Relaxed point defects in Ti3O3N2 (Cmcm)

Each is one defect in a periodic cell, named by the atoms that it adds and removes. Nearby atoms may have rearranged, and its site needn't be the most stable one. Unless it was free, the lattice is the bulk crystal's, which may come from another functional.

O in place of one Ti atom (N20O31Ti29, charge +5, atomic moments summing to 0.8 μB), loosely relaxed in r2SCAN:
80
Lattice="0 -9.7488 0 0 0 9.8323 -9.5342 -4.8744 0" pbc="T T T"
Ti -3.842 -11.19 0.494
Ti -5.655 -6.264 0.521
Ti -9.523 -6.235 0.526
Ti -7.621 -11.127 0.601
Ti -1.844 -6.276 0.618
N -1.911 -1.848 0.723
N -9.52 -11.605 0.778
N -5.718 -11.641 0.762
N -3.782 -6.81 0.781
N -7.568 -6.711 0.757
O -0.031 -9.296 1.097
O -7.637 -9.269 1.162
O -3.833 -9.345 1.171
O -5.666 -4.452 1.166
O -1.959 -4.423 1.166
Ti -3.833 -7.948 2.314
O -7.572 -12.143 2.399
Ti -7.681 -7.757 2.408
Ti -5.701 -2.991 2.439
Ti -1.885 -2.902 2.403
O -0.005 -2.399 2.387
Ti -9.471 -12.788 2.468
O -1.893 -7.26 2.547
O -3.824 -2.395 2.477
O -5.656 -7.268 2.598
O -9.434 -14.31 3.557
O -7.543 -9.232 3.704
O -1.599 -4.358 3.678
O -5.888 -4.451 3.753
O -3.832 -9.265 3.878
N -9.312 -11.649 4.105
Ti -7.522 -10.969 4.129
N -5.742 -11.727 4.245
N -7.763 -6.775 4.221
Ti -1.423 -6.09 4.15
N -1.952 -1.94 4.18
Ti -3.8 -11.161 4.299
N -3.875 -6.267 4.288
Ti -6.034 -6.209 4.359
Ti -0.133 -1.303 4.432
N -3.124 -7.036 4.773
O -8.898 -13.521 5.511
Ti -7.71 -8.424 5.524
Ti -1.821 -3.554 5.472
Ti -5.514 -3.516 5.498
Ti -4.113 -8.613 5.701
N -9.531 -7.954 5.741
N -5.781 -7.904 5.661
N -3.752 -3.153 5.661
N -7.834 -13.386 5.87
O -7.613 -10.361 5.947
O -1.717 -5.472 5.963
O -3.901 -10.361 6.114
O -5.84 -5.336 6.086
O -0.419 -0.572 6.099
O -5.782 -12.277 7.248
O -3.679 -7.47 7.259
O -7.618 -7.329 7.374
Ti -5.742 -6.806 7.411
O -1.924 -2.555 7.394
Ti -3.805 -2.042 7.423
Ti -0.036 -1.932 7.383
O -9.501 -11.984 7.49
Ti -1.774 -6.64 7.545
Ti -7.637 -11.493 7.552
O -9.429 -5.289 8.637
O -3.803 -10.222 8.657
O -7.524 -10.113 8.677
O -5.672 -5.32 8.666
O -1.897 -5.278 8.695
N -5.659 -7.858 9.049
N -7.606 -12.697 9.088
N -9.518 -7.863 9.116
N -1.885 -7.848 9.094
N -3.843 -3.021 9.093
Ti -3.764 -8.379 9.237
Ti -9.514 -13.219 9.251
Ti -7.621 -8.266 9.331
Ti -5.739 -3.497 9.315
Ti -1.881 -3.423 9.335

O in place of one Ti atom (N20O31Ti29, charge -1, atomic moments summing to 0.8 μB), loosely relaxed in r2SCAN:
80
Lattice="0 -9.7488 0 0 0 9.8323 -9.5342 -4.8744 0" pbc="T T T"
Ti -3.823 -11.152 0.527
Ti -5.717 -6.294 0.525
Ti -1.89 -6.283 0.51
Ti -0.04 -1.399 0.496
Ti -7.662 -11.141 0.567
N -0.01 -6.754 0.746
N -5.735 -11.626 0.778
N -3.811 -6.768 0.785
N -7.636 -6.729 0.76
N -1.93 -1.874 0.767
O -9.373 -14.165 1.05
O -7.635 -9.296 1.175
O -3.81 -9.321 1.173
O -1.936 -4.452 1.165
O -5.723 -4.44 1.169
Ti -0.023 -7.974 2.444
Ti -5.723 -2.949 2.438
O -0.025 -2.487 2.419
O -7.641 -12.148 2.481
Ti -7.687 -7.761 2.455
Ti -3.832 -7.813 2.469
O -5.731 -7.308 2.474
O -1.861 -7.306 2.518
Ti -1.897 -2.99 2.466
O -3.818 -2.456 2.461
O -0.222 -9.493 3.435
O -7.691 -9.268 3.735
O -3.826 -9.321 3.762
O -1.789 -4.507 3.755
O -5.747 -4.433 3.766
N -3.825 -6.737 4.15
N -5.686 -11.619 4.154
N -7.662 -6.71 4.159
N -1.923 -1.93 4.168
N -9.374 -11.808 4.344
Ti -7.465 -11.01 4.338
Ti -3.768 -11.132 4.381
Ti -5.755 -6.284 4.394
Ti -0.044 -1.269 4.435
Ti -1.947 -6.415 4.462
O -8.959 -12.869 5.169
Ti -1.869 -3.539 5.403
Ti -3.807 -8.354 5.489
Ti -7.658 -8.298 5.477
Ti -5.649 -3.492 5.451
N -7.713 -12.647 5.649
N -1.986 -7.861 5.705
N -5.729 -7.834 5.672
N -3.818 -3.055 5.666
N -0.013 -3.098 5.698
O -3.808 -10.215 6.081
O -7.474 -10.13 6.059
O -5.745 -5.297 6.092
O -1.956 -5.343 6.091
O -0.016 -0.542 6.096
O -5.751 -12.229 7.298
Ti -1.879 -6.845 7.327
Ti -0.038 -1.933 7.313
Ti -7.671 -11.593 7.442
O -7.642 -7.327 7.374
O -3.85 -7.341 7.411
Ti -5.717 -6.811 7.378
O -1.936 -2.486 7.39
Ti -3.828 -1.959 7.373
O -9.513 -11.959 7.546
O -7.613 -10.153 8.691
O -3.861 -10.196 8.668
O -5.724 -5.311 8.681
O -1.956 -5.313 8.687
O -0.073 -0.432 8.653
N -7.601 -12.716 9.066
N -5.732 -7.864 9.093
N -1.922 -7.899 9.076
N -3.839 -2.994 9.072
N -0.014 -3.007 9.113
Ti 0 -8.324 9.213
Ti -3.815 -8.355 9.31
Ti -7.653 -8.318 9.33
Ti -5.732 -3.481 9.314
Ti -1.911 -3.491 9.295

O in place of one Ti atom (N20O31Ti29, charge -3, atomic moments summing to 0.8 μB), loosely relaxed in r2SCAN:
80
Lattice="0 -9.7488 0 0 0 9.8323 -9.5342 -4.8744 0" pbc="T T T"
Ti -3.795 -11.147 0.51
Ti -5.731 -6.27 0.52
Ti -7.545 -11.16 0.642
Ti -1.959 -6.289 0.648
Ti -0.002 -1.426 0.56
N -9.518 -11.664 0.746
N -5.685 -11.635 0.721
N -3.846 -6.762 0.714
N -7.624 -6.764 0.759
N -1.914 -1.891 0.763
O -9.527 -14.279 1.111
O -7.305 -9.272 1.165
O -3.797 -9.315 1.164
O -5.737 -4.44 1.163
O -2.263 -4.395 1.159
O -0.05 -5.678 1.398
O -0.004 -2.53 2.431
Ti -5.747 -12.671 2.487
O -7.505 -12.002 2.46
Ti -7.606 -7.826 2.46
Ti -3.797 -7.802 2.48
O -5.715 -7.241 2.462
O -2.039 -7.139 2.465
Ti -1.947 -2.959 2.462
O -3.826 -2.372 2.468
O -7.624 -9.339 3.75
O -1.901 -4.469 3.75
O -9.531 -14.29 3.804
O -3.797 -9.323 3.754
O -5.743 -4.447 3.756
N -5.689 -11.652 4.208
N -7.63 -6.79 4.166
N -3.852 -6.779 4.212
N -1.905 -1.916 4.165
Ti -7.704 -11.208 4.339
N -0.002 -6.693 4.319
Ti -1.832 -6.335 4.337
Ti -3.806 -11.174 4.407
Ti -5.724 -6.292 4.405
Ti 0 -1.395 4.394
Ti -0.001 -8.397 5.325
Ti -7.631 -8.405 5.438
Ti -3.798 -8.344 5.433
Ti -5.738 -3.468 5.438
Ti -1.899 -3.535 5.443
N -7.627 -12.793 5.686
N -9.532 -7.964 5.705
N -5.727 -7.907 5.699
N -1.903 -7.922 5.688
N -3.803 -3.032 5.691
O -7.588 -10.212 6.101
O -3.817 -10.207 6.082
O -5.719 -5.329 6.082
O -1.954 -5.34 6.102
O -0.003 -0.507 6.119
O -9.527 -12.189 7.39
O -5.727 -12.205 7.378
Ti -7.66 -11.706 7.38
O -7.623 -7.348 7.387
O -3.802 -7.321 7.382
Ti -9.524 -6.882 7.367
Ti -5.701 -6.836 7.362
Ti -1.854 -6.838 7.384
O -1.909 -2.481 7.383
Ti -3.813 -1.963 7.359
O -0.006 -0.477 8.637
O -7.704 -10.215 8.732
O -3.816 -10.194 8.663
O -5.719 -5.317 8.664
O -1.813 -5.345 8.733
N -5.715 -7.879 9.047
N -3.814 -3.004 9.049
N -7.623 -12.779 9.096
N -9.533 -7.928 9.094
N -1.902 -7.909 9.095
Ti -7.602 -8.374 9.309
Ti -3.794 -8.352 9.304
Ti -5.741 -3.484 9.3
Ti -1.934 -3.51 9.31
Ti -0.001 -8.497 9.379

N in place of one Ti atom (N21O30Ti29, charge +1), loosely relaxed in r2SCAN:
80
Lattice="0 -9.7488 0 0 0 9.8323 -9.5342 -4.8744 0" pbc="T T T"
Ti -3.732 -11.14 0.506
Ti -5.803 -6.263 0.503
Ti -7.393 -11.179 0.574
Ti -2.148 -6.308 0.578
Ti 0 -1.392 0.581
N -5.619 -11.628 0.669
N -7.648 -6.79 0.743
N -3.92 -6.752 0.664
N -1.887 -1.912 0.75
O -9.528 -14.233 1.081
O -3.842 -9.311 1.142
O -5.687 -4.437 1.143
O -7.564 -9.325 1.167
O -1.974 -4.452 1.167
N -9.53 -11.32 1.277
O -7.33 -11.992 2.455
Ti -3.895 -7.857 2.456
Ti -7.627 -7.843 2.458
O -5.753 -7.244 2.458
O -2.209 -7.113 2.452
N -0.001 -6.464 2.452
Ti -5.646 -2.978 2.454
Ti -1.917 -2.965 2.456
O -0.001 -2.456 2.456
O -3.783 -2.36 2.459
N -0.003 -6.465 3.624
O -7.577 -9.33 3.746
O -1.954 -4.456 3.748
O -9.528 -14.241 3.832
O -3.841 -9.313 3.771
O -5.681 -4.438 3.771
N -5.619 -11.627 4.245
N -7.647 -6.791 4.168
N -3.921 -6.753 4.248
N -1.888 -1.914 4.164
Ti -7.393 -11.182 4.336
Ti -2.146 -6.311 4.338
Ti 0 -1.401 4.331
Ti -3.73 -11.139 4.405
Ti -5.804 -6.266 4.409
Ti -9.529 -13.433 5.447
Ti -7.639 -8.4 5.442
Ti -1.892 -3.528 5.439
Ti -3.826 -8.384 5.498
Ti -5.7 -3.511 5.494
N -7.682 -12.712 5.567
N -1.842 -7.84 5.565
N -9.533 -7.954 5.684
N -5.719 -7.913 5.697
N -3.809 -3.036 5.694
O -7.583 -10.218 6.073
O -3.729 -10.204 6.097
O -5.813 -5.33 6.096
O -1.953 -5.343 6.074
O -0.001 -0.507 6.126
O -9.528 -12.252 7.376
O -5.761 -12.275 7.373
Ti -7.665 -11.686 7.371
O -7.624 -7.371 7.371
O -3.762 -7.398 7.372
Ti -9.527 -6.933 7.372
Ti -5.739 -6.866 7.372
Ti -1.841 -6.808 7.373
O -1.907 -2.498 7.374
Ti -3.776 -1.991 7.371
O -3.73 -10.203 8.648
O -5.807 -5.329 8.647
O -0.001 -0.503 8.62
O -7.59 -10.219 8.672
O -1.934 -5.343 8.671
N -5.722 -7.912 9.046
N -9.533 -7.952 9.062
N -3.807 -3.034 9.052
N -7.678 -12.711 9.179
Ti -3.828 -8.382 9.247
N -1.845 -7.838 9.181
Ti -5.7 -3.509 9.247
Ti -9.53 -13.426 9.295
Ti -7.639 -8.399 9.304
Ti -1.892 -3.528 9.303

N in place of one Ti atom (N21O30Ti29, charge +3), loosely relaxed in r2SCAN:
80
Lattice="0 -9.7488 0 0 0 9.8323 -9.5342 -4.8744 0" pbc="T T T"
Ti -7.581 -11.127 0.469
Ti -5.702 -6.281 0.533
Ti -1.941 -6.237 0.531
Ti -0.002 -1.423 0.535
Ti -3.849 -11.146 0.564
N -9.531 -11.593 0.685
N -7.611 -6.747 0.748
N -5.738 -11.657 0.816
N -3.805 -6.763 0.765
N -1.938 -1.849 0.8
O -7.647 -9.313 1.126
O -9.471 -14.175 1.212
O -3.766 -9.306 1.181
O -5.778 -4.45 1.221
O -1.927 -4.416 1.168
Ti -0.007 -7.8 2.231
Ti -7.665 -7.778 2.433
O -1.915 -7.198 2.437
O -0.015 -2.42 2.442
O -7.701 -12.117 2.475
Ti -3.814 -7.851 2.456
O -5.706 -7.289 2.49
Ti -5.783 -2.993 2.493
Ti -1.895 -2.86 2.46
O -3.921 -2.377 2.598
O -7.648 -9.272 3.702
O -1.895 -4.397 3.727
O -3.907 -9.374 3.768
O -5.551 -4.497 3.822
O -0.477 -9.129 3.91
N -3.799 -6.83 4.234
N -7.645 -6.712 4.157
N -1.919 -1.843 4.207
Ti -7.854 -11.05 4.277
N -0.17 -6.964 4.304
Ti -5.748 -6.295 4.326
Ti -2.053 -6.115 4.29
N -6.011 -11.749 4.444
Ti -3.77 -11.186 4.42
Ti -9.511 -6.202 4.581
N -0.773 -8.097 4.72
N -7.059 -12.437 5.276
Ti -7.648 -8.362 5.452
Ti -3.953 -8.436 5.482
Ti -1.862 -3.475 5.51
N -1.696 -8.092 5.559
Ti -5.487 -3.699 5.637
N -5.749 -7.989 5.679
N -3.734 -3.022 5.712
N -0.003 -2.963 5.68
O -7.924 -10.16 6.019
O -1.951 -5.351 6.017
O -3.813 -10.223 6.123
O -5.736 -5.448 6.125
O -9.365 -5.338 6.159
Ti -7.568 -11.625 7.314
O -3.739 -7.415 7.27
O -5.662 -12.333 7.407
O -9.464 -12.09 7.436
O -7.607 -7.376 7.387
Ti -5.675 -6.901 7.421
Ti -9.487 -6.763 7.368
Ti -1.779 -6.769 7.438
O -1.885 -2.462 7.409
Ti -3.769 -1.937 7.436
O -7.465 -10.192 8.59
O -1.895 -5.295 8.636
O -3.84 -10.203 8.709
O -5.663 -5.341 8.69
O -0.025 -0.422 8.72
N -7.588 -12.732 9.033
N -1.885 -7.852 9.043
N -9.521 -7.861 9.132
N -5.675 -7.893 9.095
N -3.804 -2.996 9.136
Ti -9.477 -13.206 9.17
Ti -3.775 -8.367 9.305
Ti -7.63 -8.339 9.303
Ti -5.706 -3.509 9.317
Ti -1.895 -3.455 9.329

N in place of one Ti atom (N21O30Ti29, charge -1), loosely relaxed in r2SCAN:
80
Lattice="0 -9.7488 0 0 0 9.8323 -9.5342 -4.8744 0" pbc="T T T"
Ti -7.645 -11.138 0.502
Ti -3.841 -11.147 0.523
Ti -5.699 -6.256 0.532
Ti -9.488 -6.226 0.5
Ti -1.888 -6.281 0.611
N -5.729 -11.62 0.766
N -7.601 -6.735 0.753
N -3.817 -6.747 0.798
N -0.004 -6.722 0.754
N -1.895 -1.824 0.752
O -9.496 -14.163 1.077
O -7.606 -9.306 1.173
O -3.82 -9.308 1.179
O -5.7 -4.433 1.154
O -1.884 -4.397 1.165
O -9.515 -7.319 2.437
O -1.93 -7.305 2.441
Ti -1.883 -2.857 2.444
O -3.798 -2.394 2.448
Ti -9.498 -12.721 2.525
O -7.609 -12.242 2.464
Ti -7.641 -7.819 2.461
Ti -3.843 -7.831 2.502
O -5.71 -7.272 2.478
Ti -5.718 -2.934 2.477
O -0.065 -9.403 3.55
O -7.581 -9.316 3.74
O -5.666 -4.455 3.744
O -1.984 -4.388 3.687
O -3.879 -9.348 3.761
N -0.031 -6.555 3.972
N -5.708 -11.641 4.149
N -3.78 -6.827 4.238
N -7.613 -6.747 4.162
Ti -1.841 -6.124 4.165
N -1.888 -1.895 4.198
Ti -7.672 -11.233 4.419
Ti -3.82 -11.189 4.4
Ti -5.73 -6.235 4.378
Ti -9.493 -6.142 4.399
Ti -7.682 -8.391 5.389
Ti -4.042 -8.377 5.457
Ti -5.762 -3.46 5.486
Ti -1.897 -3.468 5.468
N -0.718 -8.37 5.576
N -7.583 -12.7 5.681
N -1.84 -8.382 5.682
N -5.779 -7.921 5.69
N -0.006 -3.132 5.697
N -3.807 -3.012 5.693
O -1.914 -5.459 5.958
O -7.642 -10.195 6.075
O -3.834 -10.209 6.094
O -9.403 -5.475 6.097
O -5.744 -5.33 6.071
O -3.764 -7.338 7.247
Ti -7.668 -11.7 7.299
Ti -9.497 -6.853 7.319
O -5.699 -12.214 7.394
O -7.603 -7.341 7.407
Ti -5.708 -6.803 7.407
O -1.9 -2.489 7.373
Ti -3.818 -1.953 7.374
Ti -1.868 -6.615 7.543
O -0.046 -7.038 7.562
O -0.039 -0.426 8.638
O -7.568 -10.17 8.684
O -3.808 -10.172 8.676
O -5.675 -5.305 8.658
O -1.991 -5.25 8.693
N -7.623 -12.756 9.065
N -9.513 -7.886 9.112
N -5.68 -7.857 9.066
N -1.934 -7.826 9.095
N -3.807 -2.975 9.104
Ti -9.521 -13.202 9.26
Ti -7.625 -8.354 9.302
Ti -3.807 -8.355 9.346
Ti -5.729 -3.449 9.312
Ti -1.879 -3.384 9.354

N in place of one Ti atom (N21O30Ti29, charge -3), loosely relaxed in r2SCAN:
80
Lattice="0 -9.7488 0 0 0 9.8323 -9.5342 -4.8744 0" pbc="T T T"
Ti -3.782 -11.131 0.489
Ti -5.749 -6.263 0.491
Ti -0.004 -1.409 0.529
Ti -7.56 -11.187 0.602
Ti -1.951 -6.327 0.612
N -5.666 -11.598 0.66
N -7.638 -6.774 0.742
N -3.872 -6.724 0.67
N -1.903 -1.898 0.74
O -9.51 -14.311 1.133
O -5.713 -4.422 1.146
O -7.58 -9.304 1.168
O -3.815 -9.302 1.152
O -2 -4.429 1.164
N -0.015 -6.74 1.279
Ti -3.896 -7.824 2.449
N -9.456 -12.19 2.457
O -7.293 -11.923 2.459
Ti -7.641 -7.819 2.46
O -5.747 -7.234 2.454
O -2.213 -7.098 2.454
Ti -5.639 -2.948 2.46
Ti -1.913 -2.948 2.451
O -0.007 -2.5 2.451
O -3.796 -2.348 2.454
N -9.528 -11.615 3.633
O -7.559 -9.298 3.748
O -1.96 -4.434 3.74
O -0.029 -9.437 3.791
O -3.823 -9.301 3.761
O -5.728 -4.423 3.763
N -7.642 -6.77 4.165
N -3.869 -6.721 4.238
N -1.909 -1.908 4.17
N -5.664 -11.6 4.254
Ti -7.56 -11.192 4.323
Ti -1.955 -6.331 4.291
Ti -3.779 -11.13 4.425
Ti -5.748 -6.266 4.414
Ti -0.003 -1.413 4.383
Ti -0.002 -8.454 5.311
Ti -7.631 -8.375 5.438
Ti -3.804 -8.313 5.448
Ti -1.895 -3.514 5.43
Ti -5.727 -3.454 5.459
N -7.662 -12.725 5.605
N -1.857 -7.865 5.609
N -5.732 -7.896 5.697
N -0.003 -3.069 5.708
N -3.804 -3.032 5.704
O -7.698 -10.21 6.063
O -3.757 -10.182 6.096
O -9.52 -5.338 6.103
O -5.757 -5.312 6.088
O -1.853 -5.35 6.052
O -9.525 -12.189 7.371
O -5.75 -12.209 7.371
Ti -7.697 -11.684 7.375
O -7.627 -7.318 7.383
O -3.781 -7.328 7.378
Ti -9.532 -6.858 7.37
Ti -5.714 -6.834 7.369
Ti -1.829 -6.823 7.365
O -1.913 -2.45 7.373
Ti -3.807 -1.958 7.366
O -0.018 -0.463 8.642
O -7.677 -10.208 8.689
O -3.779 -10.18 8.653
O -5.775 -5.305 8.651
O -1.827 -5.343 8.69
N -5.726 -7.893 9.05
N 0.001 -3.062 9.045
N -3.804 -3.024 9.048
N -7.672 -12.724 9.142
N -1.857 -7.86 9.141
Ti -7.634 -8.371 9.309
Ti -3.796 -8.316 9.285
Ti -1.903 -3.513 9.306
Ti -5.728 -3.448 9.281
Ti -9.531 -13.332 9.447

N in place of one Ti atom (N21O30Ti29, charge +4, atomic moments summing to 0.7 μB), loosely relaxed in r2SCAN:
80
Lattice="0 -9.7488 0 0 0 9.8323 -9.5342 -4.8744 0" pbc="T T T"
Ti -7.594 -11.116 0.521
Ti -5.694 -6.302 0.518
Ti -1.947 -6.239 0.54
Ti -0.01 -1.415 0.539
Ti -3.842 -11.141 0.551
N -9.531 -11.586 0.702
N -7.615 -6.735 0.745
N -5.734 -11.662 0.808
N -3.806 -6.766 0.765
N -1.945 -1.856 0.795
O -7.635 -9.299 1.14
O -9.48 -14.173 1.212
O -3.769 -9.314 1.172
O -5.761 -4.451 1.209
O -1.927 -4.418 1.166
Ti -0.012 -7.804 2.235
Ti -7.665 -7.756 2.434
O -1.914 -7.207 2.436
Ti -5.775 -3.034 2.412
Ti -1.885 -2.881 2.444
O -0.016 -2.41 2.437
O -7.687 -12.115 2.476
Ti -3.814 -7.861 2.458
O -5.706 -7.288 2.488
O -3.924 -2.399 2.607
O -7.688 -9.252 3.709
O -1.873 -4.401 3.734
O -3.905 -9.381 3.758
O -5.567 -4.488 3.832
O -0.456 -9.134 3.915
N -3.797 -6.839 4.226
N -7.638 -6.707 4.168
N -1.897 -1.839 4.198
Ti -7.909 -10.998 4.268
N -0.173 -6.969 4.307
Ti -5.738 -6.31 4.318
Ti -2.056 -6.12 4.29
Ti -3.702 -11.195 4.395
N -6.1 -11.752 4.492
Ti -9.495 -6.197 4.583
N -0.772 -8.105 4.722
N -7.018 -12.42 5.239
Ti -7.647 -8.352 5.48
Ti -3.948 -8.45 5.476
N -1.704 -8.098 5.548
Ti -1.848 -3.487 5.521
Ti -5.449 -3.726 5.628
N -5.746 -7.989 5.678
N -3.726 -3.015 5.694
N -0.001 -2.959 5.686
O -7.908 -10.171 6.016
O -1.956 -5.353 6.019
O -3.819 -10.233 6.107
O -5.674 -5.459 6.128
O -9.349 -5.334 6.163
O -3.734 -7.43 7.273
O -5.69 -12.323 7.384
Ti -7.599 -11.595 7.413
O -7.605 -7.376 7.389
Ti -5.671 -6.913 7.416
Ti -9.491 -6.754 7.371
Ti -1.795 -6.765 7.443
O -1.886 -2.461 7.403
Ti -3.772 -1.93 7.424
O -9.471 -12.083 7.45
O -7.503 -10.181 8.618
O -1.906 -5.3 8.636
O -3.835 -10.202 8.697
O -5.671 -5.342 8.686
O -0.032 -0.415 8.722
N -7.595 -12.718 9.052
N -9.527 -7.857 9.134
N -5.676 -7.893 9.1
N -1.884 -7.85 9.053
N -3.811 -2.998 9.115
Ti -9.494 -13.209 9.177
Ti -3.771 -8.37 9.302
Ti -7.64 -8.315 9.315
Ti -5.701 -3.506 9.278
Ti -1.896 -3.459 9.319

N in place of one Ti atom (N21O30Ti29, charge +2, atomic moments summing to 0.8 μB), loosely relaxed in r2SCAN:
80
Lattice="0 -9.7488 0 0 0 9.8323 -9.5342 -4.8744 0" pbc="T T T"
Ti -7.588 -11.139 0.474
Ti -5.706 -6.29 0.525
Ti -1.925 -6.246 0.52
Ti -0.011 -1.426 0.534
Ti -3.847 -11.151 0.56
N -9.529 -11.607 0.705
N -7.62 -6.744 0.74
N -5.737 -11.66 0.817
N -3.805 -6.76 0.754
N -1.943 -1.862 0.805
O -7.65 -9.317 1.123
O -9.478 -14.185 1.227
O -3.779 -9.309 1.17
O -5.781 -4.454 1.223
O -1.927 -4.425 1.175
Ti -0.032 -7.818 2.276
Ti -7.671 -7.767 2.436
Ti -3.82 -7.835 2.448
O -1.916 -7.212 2.434
O -0.025 -2.418 2.442
O -7.7 -12.124 2.48
O -5.721 -7.306 2.471
Ti -5.788 -2.997 2.496
Ti -1.898 -2.883 2.469
O -3.923 -2.383 2.6
O -7.674 -9.256 3.698
O -1.858 -4.412 3.749
O -3.864 -9.363 3.761
O -5.563 -4.491 3.824
O -0.532 -9.132 3.916
N -7.652 -6.7 4.145
N -3.82 -6.799 4.173
N -1.926 -1.847 4.204
Ti -7.874 -11.049 4.26
N -0.148 -6.955 4.314
Ti -5.741 -6.309 4.337
Ti -2.039 -6.161 4.326
N -6.007 -11.738 4.448
Ti -3.779 -11.184 4.424
Ti -9.521 -6.18 4.563
N -0.717 -8.1 4.799
N -7.054 -12.417 5.285
Ti -7.631 -8.354 5.449
Ti -3.863 -8.421 5.456
Ti -1.855 -3.481 5.494
N -1.767 -7.996 5.576
Ti -5.488 -3.693 5.622
N -5.73 -7.962 5.661
N -9.533 -7.83 5.673
N -3.733 -3.02 5.709
O -7.893 -10.149 6.024
O -1.967 -5.334 6.048
O -3.828 -10.216 6.115
O -5.736 -5.438 6.129
O -9.369 -5.338 6.157
Ti -7.572 -11.621 7.304
O -3.741 -7.409 7.28
O -5.661 -12.332 7.411
O -9.448 -12.096 7.444
O -7.605 -7.374 7.383
Ti -5.676 -6.91 7.402
Ti -9.491 -6.766 7.358
Ti -1.777 -6.805 7.394
O -1.883 -2.454 7.409
Ti -3.771 -1.939 7.436
O -7.474 -10.195 8.598
O -1.88 -5.306 8.644
O -3.833 -10.206 8.703
O -5.666 -5.342 8.689
O -0.024 -0.423 8.724
N -7.585 -12.738 9.041
N -1.88 -7.861 9.043
N -9.525 -7.866 9.127
N -5.678 -7.897 9.089
N -3.803 -3.002 9.128
Ti -9.476 -13.206 9.187
Ti -3.77 -8.362 9.304
Ti -7.631 -8.342 9.305
Ti -5.709 -3.51 9.317
Ti -1.894 -3.475 9.323

N in place of one Ti atom (N21O30Ti29, charge -2, atomic moments summing to 0.9 μB), loosely relaxed in r2SCAN:
80
Lattice="0 -9.7488 0 0 0 9.8323 -9.5342 -4.8744 0" pbc="T T T"
Ti -3.794 -11.125 0.494
Ti -5.736 -6.256 0.499
Ti -0.004 -1.424 0.537
Ti -7.598 -11.177 0.604
Ti -1.911 -6.317 0.614
N -5.674 -11.613 0.671
N -7.629 -6.777 0.739
N -3.862 -6.743 0.68
N -1.911 -1.905 0.739
O -9.526 -14.312 1.112
O -7.546 -9.303 1.165
O -3.826 -9.301 1.154
O -5.713 -4.423 1.153
O -1.998 -4.432 1.166
N -0.005 -6.712 1.27
N -9.511 -12.216 2.457
O -7.334 -11.94 2.454
Ti -7.623 -7.812 2.456
Ti -3.878 -7.811 2.456
O -5.742 -7.211 2.455
O -2.187 -7.103 2.458
Ti -5.661 -2.933 2.456
Ti -1.926 -2.945 2.456
O -0.004 -2.486 2.456
O -3.798 -2.334 2.456
N -0.002 -6.706 3.638
O -7.541 -9.302 3.749
O -1.993 -4.432 3.747
O -9.525 -14.311 3.799
O -3.827 -9.3 3.761
O -5.709 -4.423 3.757
N -5.674 -11.614 4.239
N -7.63 -6.775 4.171
N -3.862 -6.739 4.233
N -1.91 -1.904 4.17
Ti -7.601 -11.177 4.31
Ti -1.914 -6.317 4.299
Ti -3.794 -11.124 4.419
Ti -5.738 -6.255 4.413
Ti -0.006 -1.421 4.377
Ti -9.533 -13.376 5.34
Ti -7.625 -8.371 5.441
Ti -3.797 -8.314 5.449
Ti -1.907 -3.508 5.439
Ti -5.735 -3.447 5.448
N -7.684 -12.725 5.6
N -1.844 -7.855 5.597
N -9.532 -7.94 5.694
N -5.715 -7.894 5.702
N -3.815 -3.024 5.703
O -7.72 -10.207 6.06
O -3.775 -10.18 6.095
O -5.768 -5.306 6.09
O -1.806 -5.337 6.059
O -0.01 -0.483 6.113
O -9.53 -12.222 7.37
O -5.774 -12.2 7.37
Ti -7.7 -11.678 7.372
O -7.618 -7.326 7.374
O -3.756 -7.316 7.373
Ti -9.526 -6.879 7.374
Ti -5.71 -6.829 7.373
Ti -1.812 -6.803 7.372
O -1.913 -2.461 7.373
Ti -3.806 -1.957 7.372
O -0.007 -0.481 8.635
O -7.714 -10.209 8.683
O -3.774 -10.182 8.651
O -5.764 -5.306 8.653
O -1.801 -5.339 8.686
N -5.717 -7.894 9.043
N -3.813 -3.025 9.042
N -7.682 -12.724 9.144
N -9.532 -7.942 9.052
N -1.847 -7.855 9.147
Ti -7.627 -8.373 9.303
Ti -3.797 -8.316 9.295
Ti -1.907 -3.51 9.305
Ti -5.733 -3.447 9.294
Ti -9.533 -13.369 9.405
